Relaxed point defects in Si18C20N4Al5P (Pm)

Each is one defect in a periodic cell, named by the atoms that it adds and removes. Nearby atoms may have rearranged, and its site needn't be the most stable one. Unless it was free, the lattice is the bulk crystal's, which may come from another functional.

One P vacancy (Al20C80N16P3Si72, charge -2, atomic moments summing to 0.5 μB), loosely relaxed in r2SCAN:
191
Lattice="10.6704 -6.1731 -0.0008 10.6704 6.1731 -0.0008 -0.0091 0 15.1187" pbc="T T T"
C 8.004 -4.63 1.883
C 5.334 -3.087 1.881
C 10.661 -3.087 1.865
C 8.004 -1.545 1.882
C 13.34 -1.542 1.861
C 0.001 -0.001 1.878
C 5.342 -0.002 1.881
C 10.671 0 1.876
C 16.012 0.002 1.879
C 2.669 1.541 1.862
C 8.008 1.541 1.877
C 13.342 1.548 1.871
C 5.336 3.086 1.867
C 10.671 3.086 1.877
C 8.009 4.63 1.877
C 13.342 4.624 1.873
Si 9.785 -4.63 2.491
Si 7.109 -3.087 2.488
Si 12.439 -3.088 2.452
Si 4.447 -1.542 2.491
Si 9.785 -1.545 2.49
Si 15.118 -1.545 2.474
Si 1.785 -0.005 2.476
Si 7.122 0.001 2.494
Si 12.455 0.005 2.472
Si 17.793 -0.003 2.493
Si 4.447 1.544 2.477
Si 9.784 1.542 2.489
Si 15.117 1.541 2.49
Si 7.113 3.086 2.476
Si 12.448 3.086 2.485
Si 9.784 4.629 2.49
N 12.419 -3.087 4.199
N 15.115 -1.543 4.237
N 1.791 -0.015 4.234
N 12.461 0.015 4.229
N 4.444 1.543 4.24
N 7.111 3.086 4.232
N 9.784 -4.628 4.265
N 7.097 -3.087 4.258
N 4.447 -1.542 4.264
N 9.784 -1.547 4.264
N 7.133 0.001 4.267
N 17.804 -0.003 4.266
N 9.785 1.543 4.259
N 15.117 1.541 4.262
N 12.438 3.086 4.254
N 9.785 4.626 4.259
Al 13.324 -4.6 4.933
Al 13.325 -1.571 4.922
Al 8.004 -4.62 4.982
Al 10.677 -3.087 4.994
Al 15.984 -3.085 4.965
Al 8.004 -1.555 4.981
Al 0.025 0 4.976
Al 5.343 0.014 4.98
Al 10.696 -0.003 4.973
Al 16.014 -0.014 4.978
Al 13.335 1.545 4.982
Al 8.003 1.563 4.98
Al 10.663 3.085 4.978
Al 15.989 3.086 4.98
Al 8.004 4.608 4.981
Al 13.335 4.627 4.983
C 13.177 -4.636 6.809
C 13.183 -1.533 6.799
C 7.974 -4.514 6.938
C 7.973 -1.659 6.937
C 0.09 -0.013 6.899
C 5.443 0.008 6.9
C 10.766 0.007 6.896
C 16.117 -0.006 6.898
C 8.02 1.65 6.934
C 13.33 1.655 6.938
C 5.498 3.092 6.871
C 8.023 4.524 6.936
C 13.329 4.519 6.939
C 10.533 -3.088 6.981
C 10.59 3.085 6.966
C 15.906 3.087 6.969
Si 11.535 -4.618 7.544
P 8.834 -3.087 7.529
Si 11.54 -1.567 7.544
Si 6.204 -1.535 7.545
Si 16.903 -1.548 7.549
Al 14.243 -0.066 7.547
Si 11.561 1.536 7.542
Si 16.875 1.537 7.544
P 8.867 3.087 7.523
P 14.186 3.088 7.525
Si 11.559 4.635 7.543
Al 8.912 -0.006 7.555
Al 19.583 0.004 7.554
Al 3.568 0.071 7.551
Si 6.223 1.55 7.552
C 8.866 -3.087 9.389
C 11.553 1.537 9.449
C 16.881 1.54 9.45
C 8.882 3.086 9.385
C 14.214 3.086 9.384
C 11.544 -4.624 9.453
C 11.546 -1.554 9.45
C 6.21 -1.541 9.451
C 16.888 -1.539 9.457
C 3.549 0.01 9.538
C 8.882 -0.006 9.535
C 14.22 -0.014 9.533
C 19.551 0.004 9.536
C 6.217 1.537 9.459
C 11.552 4.634 9.45
C 14.226 -3.091 9.603
Si 12.482 -3.09 10.043
Si 12.428 3.086 10.048
Si 9.777 -4.641 10.062
Si 7.084 -3.087 10.053
Si 15.088 -1.575 10.06
Si 4.428 -1.518 10.054
Si 9.778 -1.534 10.061
Si 1.782 0.014 10.066
Si 7.109 0.005 10.072
Si 12.453 -0.018 10.063
Si 17.779 -0.006 10.072
Si 9.773 1.525 10.056
Si 15.099 1.516 10.053
Si 4.417 1.571 10.065
Si 7.086 3.086 10.05
Si 9.773 4.647 10.057
C 9.769 -4.617 11.976
C 7.11 -3.087 11.965
C 12.422 -3.088 11.984
C 4.437 -1.559 11.971
C 9.77 -1.558 11.975
C 15.127 -1.53 11.999
C 1.759 0.004 11.986
C 7.097 -0.004 11.986
C 12.43 -0.006 11.983
C 17.767 0.003 11.986
C 4.457 1.528 12.002
C 9.774 1.555 11.972
C 15.107 1.558 11.969
C 7.114 3.086 11.969
C 12.449 3.086 11.962
C 9.774 4.617 11.972
Si 14.223 -3.088 12.534
Si 11.548 -4.619 12.579
Si 8.883 -3.087 12.58
Si 11.549 -1.556 12.578
Si 6.213 -1.546 12.574
Si 16.883 -1.541 12.582
Si 3.554 0.001 12.568
Si 8.88 -0.004 12.56
Si 14.224 -0.004 12.565
Si 19.55 0.002 12.561
Si 6.212 1.539 12.584
Si 11.553 1.54 12.571
Si 16.883 1.545 12.573
Si 8.884 3.086 12.581
Si 14.223 3.086 12.576
Si 11.553 4.631 12.573
C 11.548 -4.632 14.486
C 8.878 -3.087 14.483
C 14.218 -3.087 14.469
C 6.216 -1.546 14.484
C 11.548 -1.543 14.485
C 16.894 -1.546 14.489
C 3.549 -0.007 14.482
C 8.886 -0.001 14.475
C 14.219 0.005 14.48
C 19.556 0 14.476
C 6.224 1.544 14.491
C 11.552 1.545 14.481
C 16.886 1.546 14.483
C 8.885 3.086 14.486
C 14.218 3.086 14.48
C 11.552 4.626 14.482
Si 10.658 -3.087 15.085
Si 2.661 -1.545 15.088
Si 7.995 -1.542 15.09
Si 13.333 -1.545 15.075
Si -0.008 0 15.089
Si 5.328 0.001 15.089
Si 10.663 -0.002 15.087
Si 15.998 -0.002 15.087
Si 2.663 1.544 15.077
Si 7.997 1.541 15.091
Si 13.332 1.544 15.086
Si 18.665 1.541 15.089
Si 5.323 3.086 15.082
Si 10.663 3.086 15.09
Si 15.995 3.086 15.091
Si 7.998 4.63 15.091

One interstitial N atom (Al20C80N17P4Si72, charge +1), loosely relaxed in r2SCAN:
193
Lattice="10.6704 -6.1731 -0.0008 10.6704 6.1731 -0.0008 -0.0091 0 15.1187" pbc="T T T"
C 13.306 -4.621 1.845
C 15.994 -3.066 1.845
C 15.995 3.069 1.837
C 13.3 4.624 1.834
C 10.65 -3.083 1.874
C 7.988 -1.542 1.876
C 13.326 -1.541 1.874
C 18.661 -1.541 1.877
C 5.311 0.002 1.888
C 10.659 0.002 1.884
C 15.997 0.003 1.882
C 21.33 0.002 1.875
C 7.986 1.546 1.876
C 13.326 1.544 1.874
C 18.66 1.546 1.878
C 10.648 3.086 1.872
Si 4.399 -1.59 2.396
Si 4.406 1.59 2.412
Si 9.767 -4.629 2.482
Si 7.089 -3.086 2.473
Si 12.423 -3.078 2.471
Si 9.765 -1.541 2.485
Si 15.103 -1.535 2.48
Si 1.773 0.001 2.469
Si 7.114 0.001 2.467
Si 12.442 0.002 2.485
Si 17.778 0.002 2.486
Si 9.763 1.544 2.484
Si 15.104 1.543 2.482
Si 7.091 3.092 2.472
Si 12.42 3.081 2.468
Si 9.768 4.632 2.481
N 4.372 -1.621 4.134
N 7.073 -3.081 4.25
N 12.409 -3.077 4.244
N 4.391 1.617 4.165
N 7.077 3.089 4.248
N 12.402 3.076 4.24
N 9.767 -4.629 4.259
N 9.751 -1.538 4.263
N 15.104 -1.537 4.259
N 1.796 0 4.252
N 7.082 0.001 4.265
N 12.452 0.002 4.261
N 17.792 0.003 4.262
N 9.748 1.54 4.262
N 15.106 1.549 4.261
N 9.768 4.631 4.258
Al 5.216 -0.008 4.565
Al 13.317 4.597 4.946
Al 7.986 -4.613 4.965
Al 13.319 -4.601 4.95
Al 5.297 -3.062 4.968
Al 10.637 -3.083 4.962
Al 15.973 -3.084 4.956
Al 7.971 -1.56 4.97
Al 13.322 -1.552 4.962
Al 0.006 0.001 4.957
Al 10.669 0.002 4.961
Al 16.008 0.007 4.959
Al 7.969 1.564 4.967
Al 13.324 1.559 4.962
Al 10.635 3.083 4.962
Al 7.989 4.62 4.964
N 4.833 -0.184 6.283
C 7.987 -4.513 6.928
C 13.282 -4.475 6.915
C 8.016 -1.669 6.939
C 13.322 -1.653 6.924
C 0.106 0 6.887
C 10.778 0.001 6.887
C 16.112 0.004 6.887
C 7.996 1.663 6.937
C 13.326 1.659 6.924
C 7.985 4.513 6.926
C 13.264 4.469 6.913
C 10.569 -3.084 6.958
C 15.899 -3.089 6.963
C 10.559 3.076 6.958
C 15.915 3.105 6.98
C 5.723 0.002 7.212
Si 11.525 -4.615 7.535
P 8.87 -3.103 7.525
P 14.172 -3.078 7.524
Si 11.553 -1.541 7.536
Si 16.891 -1.526 7.54
Al 3.346 -0.002 7.505
Al 14.247 0.003 7.541
Al 19.582 0.001 7.543
Si 11.554 1.541 7.536
Si 16.891 1.535 7.544
P 8.859 3.099 7.526
P 14.181 3.085 7.527
Si 11.515 4.611 7.536
Al 8.928 0.001 7.557
Si 6.332 -1.685 7.691
Si 6.298 1.703 7.675
C 11.556 -4.634 9.438
C 8.886 -3.095 9.385
C 14.214 -3.085 9.375
C 11.55 -1.542 9.439
C 16.887 -1.54 9.445
C 11.551 1.541 9.439
C 16.891 1.537 9.449
C 8.884 3.091 9.384
C 14.215 3.086 9.378
C 11.552 4.63 9.439
C 6.248 -1.578 9.539
C 3.588 -0.002 9.47
C 8.886 -0.001 9.533
C 14.218 0.001 9.522
C 19.556 0 9.523
C 6.24 1.574 9.527
Si 12.426 -3.084 10.049
Si 12.427 3.084 10.049
Si 9.778 -4.651 10.062
Si 7.116 -3.122 10.103
Si 4.447 -1.544 10.064
Si 9.776 -1.532 10.065
Si 15.107 -1.523 10.059
Si 1.784 -0.002 10.057
Si 7.134 0 10.109
Si 12.449 -0.001 10.068
Si 17.788 -0.001 10.072
Si 4.442 1.541 10.064
Si 9.777 1.531 10.064
Si 15.109 1.524 10.059
Si 7.113 3.118 10.096
Si 9.775 4.649 10.061
C 9.773 -4.619 11.967
C 7.121 -3.101 11.99
C 12.446 -3.085 11.954
C 4.435 -1.554 11.965
C 9.77 -1.558 11.973
C 15.108 -1.555 11.965
C 1.767 0 11.962
C 7.095 0.003 11.999
C 12.425 0.001 11.976
C 17.764 -0.001 11.975
C 4.433 1.556 11.965
C 9.771 1.559 11.972
C 15.109 1.557 11.965
C 7.118 3.099 11.985
C 12.447 3.086 11.953
C 9.772 4.618 11.966
Si 11.548 -4.626 12.565
Si 8.89 -3.091 12.594
Si 14.216 -3.082 12.576
Si 6.214 -1.549 12.579
Si 11.548 -1.544 12.576
Si 16.883 -1.537 12.581
Si 3.546 0 12.564
Si 8.883 0.001 12.574
Si 14.213 0.002 12.562
Si 19.549 0 12.564
Si 11.548 1.546 12.576
Si 16.884 1.536 12.582
Si 6.213 1.551 12.581
Si 8.889 3.091 12.591
Si 14.217 3.084 12.576
Si 11.547 4.626 12.564
C 11.538 -4.627 14.466
C 8.875 -3.086 14.489
C 14.208 -3.083 14.472
C 6.206 -1.546 14.48
C 11.543 -1.544 14.48
C 16.879 -1.536 14.476
C 3.539 0.002 14.468
C 8.878 0.002 14.481
C 14.214 0.002 14.472
C 19.546 0.001 14.474
C 6.205 1.549 14.482
C 11.543 1.547 14.481
C 16.88 1.538 14.475
C 8.873 3.089 14.486
C 14.207 3.086 14.471
C 11.535 4.629 14.463
Si 13.311 -4.626 15.067
Si 10.651 -3.085 15.087
Si 15.988 -3.073 15.072
Si 7.986 -1.542 15.085
Si 13.322 -1.539 15.083
Si 18.655 -1.539 15.087
Si 5.316 0.002 15.077
Si 10.655 0.001 15.089
Si 15.989 0.002 15.088
Si 21.322 0.001 15.078
Si 7.985 1.546 15.085
Si 13.321 1.543 15.083
Si 18.655 1.542 15.087
Si 10.649 3.088 15.086
Si 15.989 3.075 15.068
Si 13.308 4.629 15.061

One interstitial N atom (Al20C80N17P4Si72, charge +3), loosely relaxed in r2SCAN:
193
Lattice="10.6704 -6.1731 -0.0008 10.6704 6.1731 -0.0008 -0.0091 0 15.1187" pbc="T T T"
C 10.667 -6.165 1.88
C 7.997 -4.622 1.88
C 13.313 -4.614 1.856
C 10.654 -3.076 1.875
C 15.999 -3.061 1.856
C 7.994 -1.538 1.881
C 13.331 -1.534 1.876
C 18.667 -1.535 1.878
C 5.317 0.008 1.924
C 10.665 0.007 1.886
C 16.003 0.008 1.883
C 13.331 1.549 1.878
C 7.994 1.553 1.881
C 10.654 3.091 1.876
C 15.999 3.077 1.858
C 13.313 4.629 1.857
Si 4.409 -1.588 2.422
Si 4.408 1.603 2.421
Si 9.775 -4.622 2.48
Si 7.1 -3.086 2.472
Si 12.425 -3.068 2.468
Si 9.773 -1.535 2.483
Si 15.106 -1.527 2.479
Si 1.776 0.008 2.471
Si 7.133 0.007 2.465
Si 12.447 0.007 2.484
Si 17.785 0.007 2.483
Si 9.773 1.549 2.482
Si 15.106 1.542 2.48
Si 7.1 3.101 2.471
Si 12.426 3.083 2.468
Si 9.775 4.637 2.479
N 12.41 -3.065 4.244
N 4.397 -1.606 4.2
N 4.396 1.622 4.197
N 12.411 3.079 4.244
N 9.777 -4.623 4.261
N 7.084 -3.083 4.253
N 9.757 -1.531 4.264
N 15.108 -1.531 4.261
N 1.803 0.007 4.257
N 7.098 0.007 4.278
N 12.457 0.007 4.263
N 17.799 0.007 4.264
N 9.757 1.545 4.264
N 15.108 1.545 4.262
N 7.084 3.096 4.251
N 9.777 4.636 4.26
Al 5.247 0.009 4.489
Al 13.303 -4.584 4.937
Al 15.985 -3.061 4.949
Al 0.012 0.006 4.949
Al 13.304 4.599 4.936
Al 8.001 -4.615 4.955
Al 10.641 -3.073 4.954
Al 7.986 -1.563 4.953
Al 13.327 -1.544 4.958
Al 10.677 0.007 4.956
Al 16.016 0.007 4.95
Al 7.986 1.577 4.952
Al 13.326 1.558 4.958
Al 10.641 3.087 4.953
Al 15.986 3.075 4.95
Al 8 4.628 4.955
N 4.817 0.016 6.342
C 7.998 -4.502 6.927
C 13.294 -4.463 6.909
C 8.002 -1.657 6.93
C 13.333 -1.651 6.924
C 0.125 0.007 6.885
C 10.785 0.006 6.885
C 16.116 0.006 6.883
C 8.003 1.669 6.929
C 13.332 1.663 6.924
C 7.998 4.516 6.926
C 13.297 4.477 6.908
C 10.573 -3.068 6.956
C 15.912 -3.085 6.965
C 10.573 3.081 6.955
C 15.913 3.098 6.967
C 5.721 0.003 7.17
Si 11.521 -4.602 7.54
P 8.884 -3.102 7.534
P 14.18 -3.064 7.536
Si 11.563 -1.53 7.543
Al 14.251 0.006 7.549
Al 19.602 0.006 7.544
Si 11.561 1.543 7.542
P 8.882 3.117 7.535
P 14.179 3.075 7.536
Si 11.519 4.617 7.54
Si 16.909 -1.506 7.55
Al 3.236 0.009 7.593
Al 8.947 0.007 7.562
Si 16.909 1.518 7.55
Si 6.357 -1.782 7.688
Si 6.357 1.796 7.688
C 11.556 -4.622 9.439
C 8.887 -3.081 9.384
C 14.216 -3.077 9.38
C 11.554 -1.534 9.441
C 16.891 -1.531 9.448
C 11.556 1.546 9.441
C 16.89 1.548 9.447
C 8.888 3.094 9.385
C 14.216 3.091 9.38
C 11.558 4.638 9.438
C 6.229 -1.548 9.502
C 3.575 0.006 9.502
C 8.888 0.007 9.528
C 14.222 0.007 9.523
C 19.556 0.007 9.523
C 6.228 1.559 9.501
Si 9.779 -4.641 10.07
Si 7.122 -3.12 10.101
Si 12.427 -3.072 10.06
Si 4.429 -1.539 10.078
Si 9.784 -1.521 10.072
Si 15.107 -1.514 10.07
Si 1.77 0.009 10.085
Si 7.146 0.006 10.114
Si 12.454 0.006 10.077
Si 17.791 0.009 10.084
Si 9.786 1.534 10.071
Si 15.107 1.528 10.071
Si 4.428 1.553 10.078
Si 7.12 3.135 10.096
Si 12.426 3.086 10.059
Si 9.781 4.656 10.068
C 9.772 -4.611 11.969
C 7.116 -3.082 11.982
C 12.449 -3.078 11.958
C 4.435 -1.546 11.971
C 9.774 -1.547 11.973
C 15.11 -1.549 11.969
C 1.762 0.008 11.977
C 7.095 0.008 11.995
C 12.429 0.008 11.979
C 17.765 0.007 11.98
C 4.436 1.562 11.97
C 9.774 1.564 11.972
C 15.108 1.564 11.97
C 7.116 3.098 11.978
C 12.448 3.093 11.957
C 9.773 4.624 11.967
Si 11.549 -4.615 12.578
Si 8.894 -3.078 12.593
Si 14.217 -3.074 12.585
Si 6.211 -1.537 12.59
Si 11.552 -1.536 12.583
Si 16.882 -1.531 12.587
Si 3.546 0.009 12.576
Si 8.887 0.009 12.579
Si 14.214 0.007 12.57
Si 19.551 0.007 12.572
Si 16.881 1.546 12.586
Si 6.212 1.554 12.591
Si 11.551 1.551 12.582
Si 8.893 3.093 12.594
Si 14.217 3.09 12.585
Si 11.549 4.631 12.577
C 11.54 -4.619 14.474
C 8.875 -3.078 14.486
C 14.212 -3.077 14.478
C 6.207 -1.537 14.49
C 11.546 -1.536 14.483
C 16.884 -1.533 14.48
C 3.543 0.007 14.481
C 8.881 0.008 14.482
C 14.217 0.009 14.476
C 19.55 0.009 14.476
C 16.884 1.549 14.479
C 6.208 1.553 14.491
C 11.546 1.553 14.482
C 8.876 3.094 14.487
C 14.212 3.093 14.478
C 11.54 4.635 14.474
Si 10.656 -6.166 15.084
Si 7.99 -4.624 15.09
Si 13.314 -4.618 15.072
Si 10.654 -3.076 15.087
Si 15.991 -3.068 15.077
Si 7.99 -1.535 15.088
Si 13.324 -1.532 15.085
Si 18.661 -1.533 15.087
Si 5.318 0.008 15.09
Si 10.659 0.009 15.091
Si 15.992 0.008 15.089
Si 13.324 1.549 15.087
Si 7.991 1.551 15.088
Si 10.654 3.092 15.09
Si 15.99 3.084 15.078
Si 13.314 4.633 15.073

One interstitial N atom (Al20C80N17P4Si72, charge -1), loosely relaxed in r2SCAN:
193
Lattice="10.6704 -6.1731 -0.0008 10.6704 6.1731 -0.0008 -0.0091 0 15.1187" pbc="T T T"
C 20.916 -0.043 1.709
C 10.669 -3.109 1.88
C 16.008 -3.067 1.871
C 18.566 -1.574 1.855
C 2.715 -1.533 1.902
C 8.008 -1.546 1.887
C 13.328 -1.548 1.891
C 5.366 0.005 1.899
C 10.673 -0.004 1.885
C 15.979 0.01 1.882
C 2.781 1.577 1.89
C 8.008 1.551 1.885
C 13.322 1.564 1.891
C 18.596 1.583 1.883
C 10.663 3.094 1.878
C 15.994 3.091 1.875
Si 9.644 4.579 2.441
Si 9.73 -4.637 2.497
Si 7.083 -3.079 2.489
Si 12.449 -3.121 2.499
Si 4.488 -1.556 2.499
Si 9.79 -1.558 2.489
Si 15.107 -1.538 2.489
Si 7.145 0.001 2.495
Si 12.453 0.004 2.493
Si 17.762 0.014 2.483
Si 9.789 1.544 2.49
Si 4.516 1.581 2.496
Si 15.103 1.554 2.489
Si 7.082 3.084 2.482
Si 12.438 3.125 2.504
Si 2.132 0.042 2.693
N 0.513 0.251 2.764
N 9.748 4.612 4.213
N 9.691 -4.563 4.279
N 7.087 -3.073 4.262
N 12.443 -3.106 4.274
N 4.512 -1.565 4.27
N 9.792 -1.534 4.263
N 15.114 -1.537 4.267
N 7.158 0.007 4.269
N 12.471 0.005 4.271
N 17.787 0.006 4.263
N 15.112 1.55 4.267
N 4.526 1.586 4.27
N 9.793 1.552 4.263
N 7.11 3.098 4.254
N 12.446 3.114 4.276
N 2.138 0.011 4.451
Al 0.131 0.036 4.715
Al 7.98 -4.607 4.985
Al 10.642 -3.097 4.97
Al 16.027 -3.055 4.986
Al 8.011 -1.558 4.97
Al 13.333 -1.556 4.975
Al 5.374 0.008 4.966
Al 10.686 0.007 4.967
Al 16.016 0.006 4.968
Al 8.014 1.571 4.97
Al 13.334 1.564 4.977
Al 10.652 3.12 4.958
Al 16.012 3.076 4.986
Al 8.015 4.637 4.964
Al 13.446 -4.561 5.055
Al 2.766 -1.591 5.054
C 0.141 0.01 6.778
C 7.985 -4.506 6.943
C 7.992 -1.654 6.932
C 13.33 -1.649 6.938
C 5.452 0.007 6.895
C 10.783 0.007 6.893
C 16.118 0.009 6.896
C 7.993 1.668 6.931
C 13.33 1.664 6.939
C 7.995 4.524 6.926
C 13.354 -4.485 6.985
C 10.578 -3.078 6.964
C 15.918 -3.07 6.977
C 10.578 3.096 6.954
C 15.914 3.086 6.978
C 13.352 4.501 6.983
Si 11.562 -4.633 7.51
P 8.856 -3.082 7.521
P 14.201 -3.064 7.55
Si 6.223 -1.539 7.544
Si 11.556 -1.539 7.54
Si 16.901 -1.531 7.542
Al 8.917 0.007 7.544
Al 14.254 0.008 7.549
Al 19.625 0.011 7.501
Si 6.224 1.553 7.543
Si 11.554 1.553 7.536
P 8.859 3.098 7.514
P 14.199 3.08 7.55
Si 11.561 4.652 7.508
Al 3.591 0.007 7.561
Si 16.895 1.548 7.551
C 11.55 -4.631 9.432
C 8.879 -3.08 9.383
C 14.221 -3.069 9.399
C 11.55 -1.535 9.447
C 16.886 -1.533 9.445
C 6.217 1.549 9.45
C 11.549 1.549 9.443
C 8.88 3.094 9.377
C 14.22 3.084 9.399
C 11.55 4.645 9.43
C 6.216 -1.536 9.451
C 3.554 0.006 9.542
C 8.882 0.006 9.529
C 14.218 0.008 9.532
C 19.56 0.007 9.505
C 16.882 1.549 9.452
Si 12.426 -3.083 10.049
Si 12.426 3.096 10.046
Si 9.775 4.654 10.049
Si 9.775 -4.64 10.053
Si 7.094 -3.082 10.057
Si 4.439 -1.524 10.07
Si 9.771 -1.523 10.062
Si 15.108 -1.516 10.069
Si 1.78 0.007 10.068
Si 7.114 0.006 10.075
Si 12.448 0.007 10.072
Si 17.787 0.008 10.057
Si 4.439 1.538 10.069
Si 9.771 1.536 10.058
Si 15.106 1.532 10.074
Si 7.095 3.096 10.051
C 9.772 -4.615 11.968
C 7.111 -3.082 11.967
C 12.444 -3.084 11.96
C 4.438 -1.552 11.98
C 9.768 -1.553 11.974
C 15.1 -1.547 11.973
C 1.759 0.005 11.981
C 7.09 0.007 11.986
C 12.421 0.005 11.982
C 17.751 0.007 11.959
C 4.438 1.565 11.979
C 9.769 1.563 11.97
C 15.101 1.562 11.98
C 7.111 3.095 11.962
C 12.445 3.093 11.955
C 9.771 4.624 11.963
Si 19.529 0.004 12.548
Si 11.551 -4.625 12.584
Si 8.884 -3.087 12.59
Si 14.214 -3.079 12.588
Si 6.214 -1.542 12.586
Si 11.545 -1.544 12.582
Si 16.876 -1.536 12.57
Si 3.546 0.006 12.574
Si 8.878 0.005 12.57
Si 14.206 0.007 12.574
Si 16.878 1.549 12.579
Si 6.214 1.554 12.584
Si 11.545 1.553 12.578
Si 8.884 3.096 12.584
Si 14.213 3.094 12.592
Si 11.55 4.631 12.576
C 19.506 0 14.432
C 11.554 -4.635 14.492
C 8.877 -3.091 14.49
C 14.206 -3.084 14.486
C 6.215 -1.543 14.491
C 11.542 -1.549 14.485
C 16.862 -1.537 14.466
C 3.556 0.005 14.486
C 8.881 0.003 14.482
C 14.202 0.007 14.485
C 6.214 1.554 14.489
C 11.542 1.552 14.482
C 16.868 1.551 14.477
C 8.875 3.096 14.485
C 14.203 3.1 14.493
C 11.551 4.635 14.476
Si 21.275 -0.002 15.044
Si 10.656 -3.098 15.106
Si 15.986 -3.076 15.091
Si 2.654 -1.521 15.11
Si 7.996 -1.546 15.099
Si 13.318 -1.543 15.1
Si 18.633 -1.538 15.079
Si 5.333 0.005 15.102
Si 10.66 0.001 15.093
Si 15.98 0.007 15.09
Si 2.667 1.538 15.111
Si 7.995 1.55 15.096
Si 18.643 1.544 15.104
Si 13.316 1.555 15.1
Si 10.657 3.099 15.094
Si 15.984 3.09 15.095
